Relaxed structures: Ta3Nb8

One point defect at a time was put into Ta3Nb8: Nb vacancy (next to 4 Nb and 4 Ta); Ta-on-Nb antisite (next to 3 Nb and 5 Ta); Nb vacancy (next to 7 Nb and 1 Ta). The perfect cell has 33 atoms. Its lattice was held, and the atoms relaxed.

Ta3Nb8 (C2/m), relaxed in PBEsol:
{"group": "C2/m", "cell": {"a": 13.427, "b": 4.637, "c": 7.157, "beta": 119.96}, "sites": [["Nb", "4i", 0.0439, 0.5, 0.727], ["Nb", "4i", 0.0906, 0, 0.4562], ["Nb", "4i", 0.1361, 0.5, 0.1805], ["Nb", "4i", 0.1823, 0, 0.9058], ["Ta", "2a", 0, 0, 0], ["Ta", "4i", 0.2292, 0.5, 0.6376]]}

A neutral Nb vacancy (next to 4 Nb and 4 Ta) in Ta3Nb8 (C2/m), 33-atom cell, relaxed in r2SCAN:
32
Lattice="3.5811 0 -6.2659 -6.7916 -7.0054 0.0293 -6.7916 7.0054 0.0293" pbc="T T T"
Ta -3.256 -2.344 -6.222
Ta -9.982 0 -6.16
Ta -3.256 2.344 -6.222
Nb 0.745 0 -5.718
Nb -6.036 -2.318 -5.632
Nb -6.036 2.318 -5.632
Nb -1.969 -4.642 -5.15
Nb -1.969 4.642 -5.15
Nb -2.002 0 -5.081
Nb -4.709 -4.787 -4.464
Nb -4.843 0 -4.523
Nb -4.709 4.787 -4.464
Ta -0.802 -2.322 -3.972
Ta -0.802 2.322 -3.972
Ta -7.765 0 -3.925
Nb -3.616 -2.351 -3.38
Nb -3.616 2.351 -3.38
Nb 0.488 0 -2.878
Nb -6.416 -2.331 -2.833
Nb -6.416 2.331 -2.833
Ta -9.189 -2.275 -2.254
Ta -2.364 0 -2.267
Ta -9.189 2.275 -2.254
Nb -5.243 -4.636 -1.655
Nb -5.247 0 -1.72
Nb -5.243 4.636 -1.655
Nb -7.983 -4.693 -1.097
Nb -7.983 4.693 -1.097
Nb -7.984 0 -1.04
Nb -10.773 0 -0.652
Nb -3.941 -2.334 -0.577
Nb -3.941 2.334 -0.577

A neutral Nb vacancy (next to 4 Nb and 4 Ta) in Ta3Nb8 (C2/m), 33-atom cell, relaxed in PBEsol:
32
Lattice="3.5436 0 -6.2183 -6.7134 -6.9549 0.033 -6.7134 6.9549 0.033" pbc="T T T"
Ta -3.21 -2.326 -6.172
Ta -3.21 2.326 -6.172
Ta -9.874 0 -6.101
Nb 0.742 0 -5.662
Nb -5.962 -2.299 -5.587
Nb -5.962 2.299 -5.587
Nb -1.946 -4.616 -5.103
Nb -1.946 4.616 -5.103
Nb -1.969 0 -5.041
Nb -4.778 0 -4.492
Nb -4.664 -4.736 -4.435
Nb -4.664 4.736 -4.435
Ta -0.794 -2.311 -3.937
Ta -7.654 0 -3.895
Ta -0.794 2.311 -3.937
Nb -3.573 -2.333 -3.352
Nb -3.573 2.333 -3.352
Nb -6.332 -2.316 -2.807
Nb 0.482 0 -2.849
Nb -6.332 2.316 -2.807
Ta -9.088 -2.258 -2.234
Ta -2.34 0 -2.243
Ta -9.088 2.258 -2.234
Nb -5.185 0 -1.698
Nb -5.181 -4.611 -1.64
Nb -5.181 4.611 -1.64
Nb -7.893 -4.657 -1.084
Nb -7.893 4.657 -1.084
Nb -7.888 0 -1.039
Nb -3.895 -2.321 -0.565
Nb -10.647 0 -0.632
Nb -3.895 2.321 -0.565

A neutral Ta-on-Nb antisite (next to 3 Nb and 5 Ta) in Ta3Nb8 (C2/m), 33-atom cell, relaxed in r2SCAN:
33
Lattice="3.5811 0 -6.2659 -6.7916 -7.0054 0.0293 -6.7916 7.0054 0.0293" pbc="T T T"
Ta 3.576 0 -6.264
Ta -3.205 -2.341 -6.234
Ta -3.205 2.341 -6.234
Nb 0.77 0 -5.657
Nb -6.014 -2.319 -5.641
Nb -6.014 2.319 -5.641
Nb -2.009 -4.67 -5.113
Nb -2.019 0 -5.13
Nb -2.009 4.67 -5.113
Nb -4.786 -4.668 -4.521
Nb -4.781 0 -4.516
Nb -4.786 4.668 -4.521
Ta -0.834 -2.336 -3.985
Ta -7.629 0 -3.959
Ta -0.834 2.336 -3.985
Nb -3.612 -2.335 -3.385
Nb -3.612 2.335 -3.385
Nb -10.392 0 -3.338
Nb 0.401 0 -2.857
Nb -6.399 -2.321 -2.816
Nb -6.399 2.321 -2.816
Ta -2.37 0 -2.252
Ta -9.171 -2.342 -2.226
Ta -9.171 2.342 -2.226
Nb -5.224 -4.667 -1.687
Nb -5.206 0 -1.688
Nb -5.224 4.667 -1.687
Nb -7.994 -4.669 -1.093
Ta -7.99 0 -1.095
Nb -7.994 4.669 -1.093
Nb -3.975 -2.339 -0.573
Nb -3.975 2.339 -0.573
Nb -10.784 0 -0.544

A neutral Ta-on-Nb antisite (next to 3 Nb and 5 Ta) in Ta3Nb8 (C2/m), 33-atom cell, relaxed in PBEsol:
33
Lattice="3.5436 0 -6.2183 -6.7134 -6.9549 0.033 -6.7134 6.9549 0.033" pbc="T T T"
Ta -3.165 -2.324 -6.184
Ta 3.538 0 -6.216
Ta -3.165 2.324 -6.184
Nb -5.945 -2.304 -5.594
Nb 0.764 0 -5.615
Nb -5.945 2.304 -5.594
Nb -1.981 -4.637 -5.071
Nb -1.989 0 -5.086
Nb -1.981 4.637 -5.071
Nb -4.729 -4.634 -4.483
Nb -4.725 0 -4.479
Nb -4.729 4.634 -4.483
Ta -0.817 -2.32 -3.951
Ta -0.817 2.32 -3.951
Ta -7.534 0 -3.921
Nb -3.57 -2.318 -3.356
Nb -3.57 2.318 -3.356
Nb -10.276 0 -3.307
Nb -6.32 -2.306 -2.791
Nb 0.4 0 -2.835
Nb -6.32 2.306 -2.791
Ta -9.07 -2.324 -2.205
Ta -2.346 0 -2.236
Ta -9.07 2.324 -2.205
Nb -5.162 -4.634 -1.669
Nb -5.144 0 -1.67
Nb -5.162 4.634 -1.669
Nb -7.902 -4.635 -1.08
Ta -7.9 0 -1.081
Nb -7.902 4.635 -1.08
Nb -3.927 -2.321 -0.564
Nb -3.927 2.321 -0.564
Nb -10.659 0 -0.53

A neutral Nb vacancy (next to 7 Nb and 1 Ta) in Ta3Nb8 (C2/m), 33-atom cell, relaxed in r2SCAN:
32
Lattice="3.5811 0 -6.2659 -6.7916 -7.0054 0.0293 -6.7916 7.0054 0.0293" pbc="T T T"
Ta -9.984 0 -6.185
Nb -5.976 -2.248 -5.596
Nb 0.741 0 -5.647
Nb -5.976 2.248 -5.596
Nb -1.982 -4.678 -5.107
Nb -2.169 0 -5.057
Nb -1.982 4.678 -5.107
Nb -4.777 -4.649 -4.527
Nb -4.777 4.649 -4.527
Ta -0.859 -2.328 -3.992
Ta -7.576 0 -3.971
Ta -0.859 2.328 -3.992
Nb -3.656 -2.225 -3.435
Nb -10.376 0 -3.354
Nb -3.656 2.225 -3.435
Nb 0.401 0 -2.896
Nb -6.424 -2.347 -2.8
Nb -6.424 2.347 -2.8
Ta -9.159 -2.326 -2.226
Ta -2.335 0 -2.176
Ta -9.159 2.326 -2.226
Nb -5.166 -4.646 -1.706
Nb -5.238 0 -1.738
Nb -5.166 4.646 -1.706
Nb -8.028 -4.668 -1.084
Nb -8.028 4.668 -1.084
Nb -7.988 0 -0.994
Nb -3.987 -2.297 -0.569
Nb -10.788 0 -0.603
Nb -3.987 2.297 -0.569
Ta -6.747 -2.385 -0.014
Ta -6.747 2.385 -0.014

A neutral Nb vacancy (next to 7 Nb and 1 Ta) in Ta3Nb8 (C2/m), 33-atom cell, relaxed in PBEsol:
32
Lattice="3.5436 0 -6.2183 -6.7134 -6.9549 0.033 -6.7134 6.9549 0.033" pbc="T T T"
Ta -9.862 0 -6.132
Nb -5.912 -2.244 -5.553
Nb 0.739 0 -5.614
Nb -5.912 2.244 -5.553
Nb -1.963 -4.641 -5.063
Nb -1.963 4.641 -5.063
Nb -2.122 0 -5.026
Nb -4.72 -4.619 -4.489
Nb -4.72 4.619 -4.489
Ta -0.834 -2.312 -3.96
Ta -0.834 2.312 -3.96
Ta -7.472 0 -3.929
Nb -3.613 -2.219 -3.402
Nb -3.613 2.219 -3.402
Nb -10.255 0 -3.317
Nb 0.395 0 -2.869
Nb -6.344 -2.328 -2.774
Nb -6.344 2.328 -2.774
Ta -9.058 -2.309 -2.207
Ta -2.317 0 -2.178
Ta -9.058 2.309 -2.207
Nb -5.106 -4.616 -1.684
Nb -5.17 0 -1.721
Nb -5.106 4.616 -1.684
Nb -7.937 -4.634 -1.075
Nb -7.937 4.634 -1.075
Nb -7.901 0 -0.984
Nb -3.94 -2.283 -0.558
Nb -10.662 0 -0.577
Nb -3.94 2.283 -0.558
Ta -6.675 -2.358 -0.004
Ta -6.675 2.358 -0.004
